Relaxed structures from a DFT study of the Σ13 (431)[-111] symmetric tilt grain boundary in diamond-cubic Ge

They can include metastable forms and reference structures, such as a clean host or a free molecule. Learned potentials proposed many of the starting structures, and made any amorphous part.

One form of the boundary (Ge112), relaxed in r2SCAN:
112
Lattice="9.8323 0 0 3.2774 8.3558 0 0 0 31.3118" pbc="T T T"
Ge 2.033 1.311 0.281
Ge 4.486 1.34 0.269
Ge 11.052 3.56 0.871
Ge 8.591 3.544 0.971
Ge 5.295 5.824 1.433
Ge 7.756 5.771 1.526
Ge 4.481 8.078 1.976
Ge 11.861 8.056 2.034
Ge 5.3 1.995 2.484
Ge 7.745 1.934 2.638
Ge 2.038 4.216 3.107
Ge 4.506 4.24 3.141
Ge 8.601 6.402 3.739
Ge 11.052 6.453 3.696
Ge 4.476 0.311 4.045
Ge 2.021 0.378 4.195
Ge 1.147 2.616 4.742
Ge 8.547 2.582 4.901
Ge 5.386 4.95 5.363
Ge 7.825 4.839 5.519
Ge 11.834 7.128 5.923
Ge 4.471 7.189 5.92
Ge 5.305 0.954 6.187
Ge 7.736 0.968 6.606
Ge 4.485 3.192 6.757
Ge 2.053 3.392 6.861
Ge 11.108 5.56 7.677
Ge 8.633 5.439 7.833
Ge 7.818 7.724 7.877
Ge 5.425 7.955 8.063
Ge 2.129 1.987 8.819
Ge 4.481 2.776 9.136
Ge 7.895 0.667 9.171
Ge 5.514 0.66 9.646
Ge 11.933 6.726 9.733
Ge 4.534 6.743 9.967
Ge 7.841 4.546 10.161
Ge 5.386 4.531 10.512
Ge 8.614 2.294 10.873
Ge 1.2 2.162 11.048
Ge 5.32 8.305 11.686
Ge 7.792 8.319 11.724
Ge 8.618 6.041 12.014
Ge 11.079 6.087 11.984
Ge 2.106 3.853 12.588
Ge 4.566 3.855 12.73
Ge 7.79 1.602 13.136
Ge 5.344 1.6 13.328
Ge 11.893 7.693 13.694
Ge 4.514 7.671 13.868
Ge 7.806 5.397 14.258
Ge 5.351 5.443 14.412
Ge 1.265 3.198 14.833
Ge 8.635 3.17 14.846
Ge 2.071 0.959 15.477
Ge 4.526 0.95 15.535
Ge 8.624 7.016 15.925
Ge 11.076 7.045 15.937
Ge 2.057 4.796 16.526
Ge 4.519 4.812 16.627
Ge 7.815 2.532 17.089
Ge 5.354 2.585 17.182
Ge 8.628 0.278 17.632
Ge 1.249 0.3 17.69
Ge 7.81 6.361 18.14
Ge 5.365 6.422 18.294
Ge 8.603 4.116 18.797
Ge 11.071 4.14 18.763
Ge 2.058 1.903 19.352
Ge 4.508 1.954 19.395
Ge 8.634 8.045 19.701
Ge 11.089 7.978 19.851
Ge 11.963 5.74 20.398
Ge 4.563 5.774 20.557
Ge 7.723 3.405 21.019
Ge 5.284 3.516 21.175
Ge 1.276 1.228 21.579
Ge 8.639 1.166 21.576
Ge 7.804 7.402 21.843
Ge 5.374 7.388 22.262
Ge 8.625 5.164 22.413
Ge 11.057 4.964 22.517
Ge 2.002 2.795 23.333
Ge 5.292 0.632 23.533
Ge 4.476 2.917 23.489
Ge 7.685 0.401 23.719
Ge 10.98 6.368 24.475
Ge 8.628 5.58 24.792
Ge 5.215 7.689 24.827
Ge 7.595 7.696 25.302
Ge 1.177 1.63 25.389
Ge 8.576 1.613 25.623
Ge 5.269 3.81 25.817
Ge 7.724 3.825 26.168
Ge 4.496 6.062 26.529
Ge 11.91 6.194 26.704
Ge 7.79 0.051 27.342
Ge 5.318 0.037 27.38
Ge 2.031 2.269 27.64
Ge 4.491 2.315 27.67
Ge 11.004 4.503 28.244
Ge 8.543 4.501 28.386
Ge 5.32 6.754 28.792
Ge 7.766 6.756 28.984
Ge 1.217 0.662 29.349
Ge 8.596 0.685 29.524
Ge 5.303 2.959 29.914
Ge 7.759 2.913 30.068
Ge 4.475 5.186 30.502
Ge 11.844 5.158 30.489
Ge 11.039 7.396 31.133
Ge 8.583 7.406 31.191

One form of the boundary (Ge216), relaxed in r2SCAN:
216
Lattice="16.3871 -8.3558 0 3.2774 8.3558 0 0 0 30.2238" pbc="T T T"
Ge 0.405 0.267 0.447
Ge 2.866 0.251 0.542
Ge 12.711 0.298 0.553
Ge 10.254 0.381 0.588
Ge 15.958 -5.852 0.981
Ge 13.509 -5.793 1.115
Ge 6.946 2.614 1.102
Ge 9.407 2.62 1.151
Ge 3.678 4.798 1.527
Ge 10.251 -3.488 1.621
Ge 12.694 -3.532 1.701
Ge 6.126 4.842 1.703
Ge 2.876 7.035 2.121
Ge 16.806 -1.319 2.24
Ge 7.008 -1.2 2.201
Ge 9.481 -1.217 2.268
Ge 3.682 0.89 2.789
Ge 13.542 0.922 2.804
Ge 15.983 0.937 2.822
Ge 6.148 1.015 2.79
Ge 2.845 3.143 3.104
Ge 16.756 -5.249 3.165
Ge 12.698 3.196 3.172
Ge 10.245 3.316 3.336
Ge 15.912 -3.036 3.805
Ge 6.101 -2.78 3.834
Ge 13.494 -2.908 3.984
Ge 6.95 5.541 3.958
Ge 3.671 7.672 4.345
Ge 10.383 -0.47 4.479
Ge 2.856 -0.608 4.627
Ge 12.821 -0.617 4.649
Ge 15.929 -6.821 4.861
Ge 7.008 1.718 5.003
Ge 9.463 1.766 5.047
Ge 13.488 -6.818 5.106
Ge 3.866 3.771 5.184
Ge 10.24 -4.449 5.297
Ge 12.677 -4.521 5.695
Ge 6.238 3.918 5.664
Ge 2.817 5.865 5.708
Ge 9.423 -2.191 5.847
Ge 6.983 -1.933 5.941
Ge 16.862 -3.293 6.025
Ge 16.898 -5.7 6.762
Ge 6.197 0.243 6.783
Ge 3.724 0.124 6.94
Ge 2.905 2.406 6.919
Ge 13.556 0.124 7.003
Ge 12.737 2.406 7.024
Ge 16.03 0.243 7.16
Ge 10.343 2.655 7.181
Ge 7.029 -3.293 7.918
Ge 16.815 -1.933 8.002
Ge 2.868 6.165 8.096
Ge 9.371 -2.491 8.235
Ge 6.122 3.835 8.248
Ge 12.793 -4.438 8.279
Ge 3.685 3.907 8.646
Ge 10.421 -4.585 8.759
Ge 6.934 1.538 8.837
Ge 13.562 -6.638 8.94
Ge 16.017 -6.59 8.896
Ge 9.375 1.534 9.082
Ge 2.988 -0.617 9.294
Ge 12.689 -0.608 9.316
Ge 3.828 7.886 9.464
Ge 10.226 -0.684 9.598
Ge 13.505 -2.815 9.985
Ge 6.939 5.448 9.959
Ge 6.08 -3.036 10.138
Ge 15.933 -2.78 10.109
Ge 16.799 -5.04 10.607
Ge 10.201 3.107 10.778
Ge 12.677 3.143 10.839
Ge 2.865 3.196 10.771
Ge 3.709 0.922 11.139
Ge 6.15 0.937 11.121
Ge 13.514 0.89 11.154
Ge 15.98 1.015 11.153
Ge 6.973 -1.319 11.703
Ge 16.84 -1.2 11.742
Ge 2.927 7.139 11.675
Ge 9.431 -1.321 11.822
Ge 12.681 -3.514 12.24
Ge 6.139 4.824 12.242
Ge 3.696 4.868 12.322
Ge 10.233 -3.558 12.416
Ge 13.501 -5.741 12.841
Ge 15.962 -5.735 12.792
Ge 6.954 2.563 12.828
Ge 9.403 2.503 12.962
Ge 2.878 0.298 13.39
Ge 12.698 0.251 13.401
Ge 0.422 0.381 13.355
Ge 10.238 0.267 13.496
Ge 13.539 -1.967 13.967
Ge 6.15 -1.934 13.972
Ge 16.003 -1.876 13.97
Ge 6.975 6.407 13.967
Ge 16.805 -4.144 14.444
Ge 2.87 4.198 14.513
Ge 10.24 4.158 14.542
Ge 9.415 -4.212 14.611
Ge 12.68 -6.389 15.088
Ge 3.682 1.934 15.083
Ge 6.134 1.949 15.088
Ge 13.494 1.876 15.085
Ge 19.259 -0.267 15.559
Ge 9.41 -0.381 15.7
Ge 6.954 -0.298 15.665
Ge 16.798 -0.251 15.653
Ge 3.707 5.852 16.092
Ge 12.718 -2.614 16.214
Ge 6.156 5.793 16.227
Ge 10.258 -2.62 16.262
Ge 15.986 -4.798 16.639
Ge 9.414 3.488 16.733
Ge 13.538 -4.842 16.814
Ge 6.971 3.532 16.813
Ge 16.788 -7.035 17.233
Ge 12.656 1.2 17.313
Ge 10.183 1.217 17.38
Ge 2.859 1.319 17.352
Ge 13.517 -1.015 17.902
Ge 3.682 -0.937 17.934
Ge 6.123 -0.922 17.916
Ge 15.983 -0.89 17.9
Ge 16.82 -3.143 18.216
Ge 6.967 -3.196 18.284
Ge 2.908 5.249 18.277
Ge 9.42 -3.316 18.448
Ge 13.564 2.78 18.946
Ge 3.752 3.036 18.917
Ge 12.714 -5.541 19.07
Ge 6.171 2.908 19.095
Ge 15.993 -7.672 19.456
Ge 9.282 0.47 19.591
Ge 16.808 0.608 19.739
Ge 6.844 0.617 19.761
Ge 3.735 6.821 19.973
Ge 12.657 -1.718 20.114
Ge 10.202 -1.766 20.159
Ge 6.176 6.818 20.218
Ge 15.798 -3.771 20.296
Ge 9.424 4.449 20.409
Ge 16.848 -5.865 20.82
Ge 13.426 -3.918 20.776
Ge 6.988 4.521 20.807
Ge 10.242 2.191 20.959
Ge 12.681 1.933 21.053
Ge 2.803 3.293 21.137
Ge 13.467 -0.243 21.895
Ge 2.766 5.7 21.874
Ge 16.76 -2.406 22.031
Ge 6.928 -2.406 22.136
Ge 6.108 -0.124 22.115
Ge 15.941 -0.124 22.052
Ge 9.321 -2.655 22.293
Ge 3.635 -0.243 22.272
Ge 12.635 3.293 23.03
Ge 2.849 1.933 23.114
Ge 16.797 -6.165 23.207
Ge 10.293 2.491 23.347
Ge 13.543 -3.835 23.36
Ge 6.871 4.438 23.391
Ge 15.979 -3.907 23.758
Ge 12.731 -1.538 23.949
Ge 9.243 4.585 23.871
Ge 3.647 6.59 24.008
Ge 6.102 6.638 24.052
Ge 10.29 -1.534 24.194
Ge 6.976 0.608 24.427
Ge 16.676 0.617 24.406
Ge 15.836 -7.886 24.576
Ge 9.438 0.684 24.71
Ge 12.726 -5.448 25.071
Ge 6.159 2.815 25.097
Ge 3.732 2.78 25.221
Ge 13.585 3.036 25.25
Ge 2.865 5.04 25.719
Ge 16.799 -3.196 25.883
Ge 9.463 -3.107 25.89
Ge 6.988 -3.143 25.951
Ge 13.514 -0.937 26.233
Ge 3.684 -1.015 26.265
Ge 6.15 -0.89 26.266
Ge 15.955 -0.922 26.251
Ge 16.738 -7.139 26.787
Ge 12.691 1.319 26.815
Ge 2.824 1.2 26.854
Ge 10.233 1.321 26.934
Ge 15.969 -4.868 27.434
Ge 13.526 -4.824 27.354
Ge 6.984 3.514 27.352
Ge 9.432 3.558 27.528
Ge 12.711 -2.563 27.94
Ge 3.703 5.735 27.904
Ge 6.163 5.741 27.953
Ge 10.262 -2.503 28.074
Ge 19.243 -0.381 28.467
Ge 6.966 -0.251 28.513
Ge 16.786 -0.298 28.502
Ge 9.427 -0.267 28.608
Ge 12.689 -6.407 29.079
Ge 3.661 1.876 29.082
Ge 13.514 1.934 29.084
Ge 6.125 1.967 29.079
Ge 16.794 -4.198 29.625
Ge 2.86 4.144 29.556
Ge 9.425 -4.158 29.653
Ge 10.25 4.212 29.723
Ge 6.171 -1.876 30.197
Ge 13.53 -1.949 30.2
Ge 15.983 -1.934 30.195
Ge 6.985 6.389 30.2

The cleaved cell (Ge112), relaxed in r2SCAN with forces of up to 0.14 eV/Å left:
112
Lattice="9.8323 0 0 3.2774 8.3558 0 0 0 44.3118" pbc="T T F"
Ge 6.796 7.436 6.685
Ge 1.739 2.667 7.162
Ge 8.506 5.758 7.393
Ge 10.893 5.082 7.521
Ge 7.816 0.796 7.615
Ge 4.094 2.711 7.99
Ge 5.285 0.482 8.144
Ge 4.817 6.787 8.451
Ge 12.062 6.987 8.515
Ge 7.77 4.412 9.299
Ge 5.309 4.483 9.258
Ge 8.574 2.103 9.641
Ge 1.257 2.226 9.675
Ge 5.372 8.304 10.317
Ge 4.533 0.005 10.442
Ge 11.149 6.106 10.776
Ge 8.66 6.096 10.903
Ge 2.048 3.826 11.392
Ge 4.496 3.837 11.502
Ge 7.84 1.596 11.957
Ge 5.385 1.619 12.064
Ge 4.524 7.718 12.542
Ge 11.902 7.695 12.529
Ge 7.829 5.437 13.115
Ge 5.362 5.479 13.127
Ge 1.255 3.201 13.647
Ge 8.637 3.185 13.659
Ge 2.09 0.957 14.216
Ge 4.545 0.964 14.283
Ge 8.64 7.048 14.763
Ge 11.088 7.044 14.762
Ge 2.076 4.8 15.323
Ge 4.535 4.845 15.37
Ge 5.362 2.61 15.934
Ge 7.819 2.551 15.891
Ge 1.271 0.31 16.447
Ge 8.651 0.298 16.424
Ge 7.821 6.386 16.962
Ge 5.376 6.436 17.067
Ge 8.62 4.134 17.591
Ge 11.088 4.152 17.557
Ge 2.074 1.913 18.122
Ge 4.52 1.982 18.16
Ge 8.654 8.079 18.497
Ge 11.107 8.002 18.645
Ge 11.976 5.759 19.187
Ge 4.571 5.791 19.335
Ge 7.74 3.429 19.814
Ge 5.302 3.537 19.949
Ge 1.295 1.243 20.358
Ge 8.659 1.189 20.369
Ge 7.823 7.43 20.638
Ge 5.394 7.402 21.048
Ge 8.642 5.188 21.203
Ge 11.074 4.978 21.307
Ge 2.023 2.81 22.11
Ge 5.313 0.66 22.326
Ge 4.494 2.942 22.275
Ge 7.703 0.413 22.512
Ge 11 6.381 23.269
Ge 8.652 5.603 23.582
Ge 5.235 7.71 23.612
Ge 7.614 7.72 24.089
Ge 1.196 1.655 24.171
Ge 8.599 1.627 24.414
Ge 5.286 3.832 24.608
Ge 7.745 3.839 24.946
Ge 4.511 6.088 25.316
Ge 11.931 6.214 25.497
Ge 7.81 0.073 26.138
Ge 5.339 0.063 26.164
Ge 2.047 2.296 26.428
Ge 4.505 2.34 26.463
Ge 11.019 4.53 27.04
Ge 8.559 4.517 27.168
Ge 5.336 6.781 27.574
Ge 7.78 6.77 27.749
Ge 1.235 0.689 28.139
Ge 8.615 0.71 28.327
Ge 5.305 2.979 28.719
Ge 7.756 2.935 28.852
Ge 4.492 5.222 29.289
Ge 11.865 5.193 29.289
Ge 8.598 7.419 29.945
Ge 11.049 7.43 29.943
Ge 2.049 1.325 30.392
Ge 4.504 1.329 30.375
Ge 11.035 3.575 30.946
Ge 8.588 3.579 31.062
Ge 5.314 5.862 31.532
Ge 7.783 5.823 31.615
Ge 4.481 8.113 32.097
Ge 11.869 8.104 32.176
Ge 5.335 1.97 32.597
Ge 7.791 2.007 32.794
Ge 4.442 4.182 33.111
Ge 1.996 4.208 33.179
Ge 8.615 6.396 33.845
Ge 11.096 6.484 33.853
Ge 4.488 0.329 34.199
Ge 2.037 0.365 34.331
Ge 1.29 2.681 35.002
Ge 8.588 2.647 35.145
Ge 5.338 4.797 35.305
Ge 7.74 5.046 35.74
Ge 4.797 7.072 36.097
Ge 12.081 6.698 36.217
Ge 7.521 0.58 36.277
Ge 5.002 0.702 36.598
Ge 4.058 3.106 36.56
Ge 1.853 4.058 37.151
Ge 6.997 6.902 37.627

The cleaved cell (Ge112), relaxed in r2SCAN with forces of up to 0.14 eV/Å left:
112
Lattice="9.8323 0 0 3.2774 8.3558 0 0 0 44.3118" pbc="T T F"
Ge 6.796 7.428 6.852
Ge 1.74 2.662 7.33
Ge 8.507 5.752 7.561
Ge 10.895 5.075 7.688
Ge 7.817 0.79 7.783
Ge 4.096 2.705 8.157
Ge 5.285 0.475 8.31
Ge 4.82 6.781 8.618
Ge 12.065 6.98 8.681
Ge 5.311 4.477 9.424
Ge 7.771 4.404 9.465
Ge 8.575 2.096 9.808
Ge 1.257 2.219 9.842
Ge 5.374 8.298 10.484
Ge 7.812 8.355 10.607
Ge 11.15 6.099 10.941
Ge 8.661 6.089 11.069
Ge 2.049 3.819 11.559
Ge 4.497 3.829 11.668
Ge 7.841 1.589 12.125
Ge 5.386 1.612 12.231
Ge 4.526 7.711 12.708
Ge 11.903 7.687 12.696
Ge 7.831 5.43 13.281
Ge 5.363 5.472 13.293
Ge 1.257 3.194 13.813
Ge 8.639 3.178 13.825
Ge 2.091 0.949 14.382
Ge 4.547 0.956 14.449
Ge 8.643 7.041 14.93
Ge 11.091 7.036 14.928
Ge 2.078 4.793 15.49
Ge 4.538 4.837 15.535
Ge 7.821 2.542 16.057
Ge 5.365 2.603 16.099
Ge 1.274 0.301 16.613
Ge 8.654 0.29 16.591
Ge 7.824 6.377 17.129
Ge 5.38 6.427 17.233
Ge 11.091 4.143 17.724
Ge 8.623 4.125 17.757
Ge 2.077 1.903 18.289
Ge 4.523 1.973 18.325
Ge 8.658 8.071 18.663
Ge 11.111 7.993 18.812
Ge 11.982 5.75 19.354
Ge 4.576 5.781 19.5
Ge 7.745 3.42 19.98
Ge 5.306 3.527 20.114
Ge 1.299 1.232 20.524
Ge 8.663 1.179 20.538
Ge 7.828 7.423 20.804
Ge 5.399 7.391 21.214
Ge 8.649 5.18 21.365
Ge 11.08 4.97 21.474
Ge 2.027 2.8 22.275
Ge 4.498 2.933 22.44
Ge 5.317 0.649 22.498
Ge 7.707 0.403 22.682
Ge 11.006 6.37 23.44
Ge 8.657 5.591 23.743
Ge 5.239 7.697 23.778
Ge 1.2 1.641 24.333
Ge 7.617 7.705 24.258
Ge 8.603 1.616 24.584
Ge 5.29 3.822 24.772
Ge 7.749 3.832 25.107
Ge 4.517 6.078 25.487
Ge 11.936 6.203 25.672
Ge 5.342 0.044 26.335
Ge 7.813 0.063 26.31
Ge 2.053 2.282 26.586
Ge 4.512 2.324 26.621
Ge 11.025 4.511 27.209
Ge 8.564 4.511 27.325
Ge 5.341 6.773 27.751
Ge 7.784 6.761 27.934
Ge 1.235 0.687 28.304
Ge 8.618 0.695 28.502
Ge 5.322 2.961 28.871
Ge 7.776 2.935 29.01
Ge 4.495 5.188 29.444
Ge 2.037 5.155 29.463
Ge 8.6 7.411 30.138
Ge 11.051 7.391 30.1
Ge 4.502 1.333 30.539
Ge 2.048 1.324 30.559
Ge 8.61 3.6 31.212
Ge 11.07 3.585 31.188
Ge 5.334 5.797 31.685
Ge 7.799 5.826 31.833
Ge 4.455 8.027 32.17
Ge 11.846 8.053 32.331
Ge 5.333 1.978 32.759
Ge 7.786 1.97 32.846
Ge 4.502 4.209 33.389
Ge 2.039 4.272 33.448
Ge 8.567 6.327 34.131
Ge 11.058 6.551 34.122
Ge 4.464 0.306 34.336
Ge 1.998 0.402 34.352
Ge 1.183 2.611 35.064
Ge 8.529 2.67 35.118
Ge 5.553 4.966 35.54
Ge 7.96 4.906 36.136
Ge 4.502 7.121 36.101
Ge 7.7 0.601 36.224
Ge 5.271 0.972 36.622
Ge 4.266 3.194 36.641
Ge 11.879 6.725 36.605
Ge 2.835 0.343 37.177
Ge 2.029 2.754 37.46

The cleaved cell (Ge52), relaxed in r2SCAN with forces of up to 0.11 eV/Å left:
52
Lattice="9.8323 0 0 3.2774 8.3558 0 0 0 27.4727" pbc="T T F"
Ge 6.792 1.312 6.766
Ge 10.549 4.59 6.897
Ge 4.538 2.139 7.419
Ge 3.04 4.117 7.68
Ge 9.993 7.105 7.739
Ge 0.651 0.543 8.006
Ge 7.675 6.856 8.408
Ge 3.088 0.557 8.59
Ge 9.974 2.89 8.819
Ge 7.394 2.713 8.873
Ge 6.55 4.984 9.491
Ge 4.09 5.223 9.586
Ge 3.284 7.54 10.017
Ge 10.634 7.41 10.154
Ge 6.593 1.298 10.734
Ge 4.126 1.314 10.756
Ge 10.631 3.519 11.13
Ge 3.266 3.568 11.256
Ge 9.828 5.746 11.76
Ge 7.373 5.751 11.756
Ge 4.082 8.052 12.303
Ge 6.542 8.005 12.359
Ge 7.392 1.954 12.937
Ge 9.849 1.959 12.876
Ge 4.098 4.179 13.496
Ge 6.556 4.194 13.489
Ge 3.279 6.434 13.977
Ge 10.654 6.418 13.984
Ge 6.54 0.303 14.535
Ge 4.083 0.298 14.597
Ge 10.668 2.607 15.114
Ge 3.296 2.56 15.17
Ge 7.382 4.867 15.713
Ge 9.837 4.861 15.717
Ge 4.112 7.044 16.216
Ge 6.579 7.093 16.343
Ge 9.806 0.942 16.717
Ge 7.34 0.959 16.739
Ge 6.575 3.202 17.319
Ge 4.094 3.072 17.456
Ge 3.288 5.389 17.887
Ge 10.66 5.628 17.982
Ge 9.816 7.899 18.6
Ge 7.236 7.722 18.654
Ge 1.012 1.7 18.883
Ge 9.535 3.756 19.065
Ge 3.45 1.714 19.467
Ge 7.216 3.507 19.733
Ge 4.338 6.496 19.793
Ge 9.394 0.117 20.053
Ge 6.661 6.022 20.576
Ge 7.14 0.945 20.707
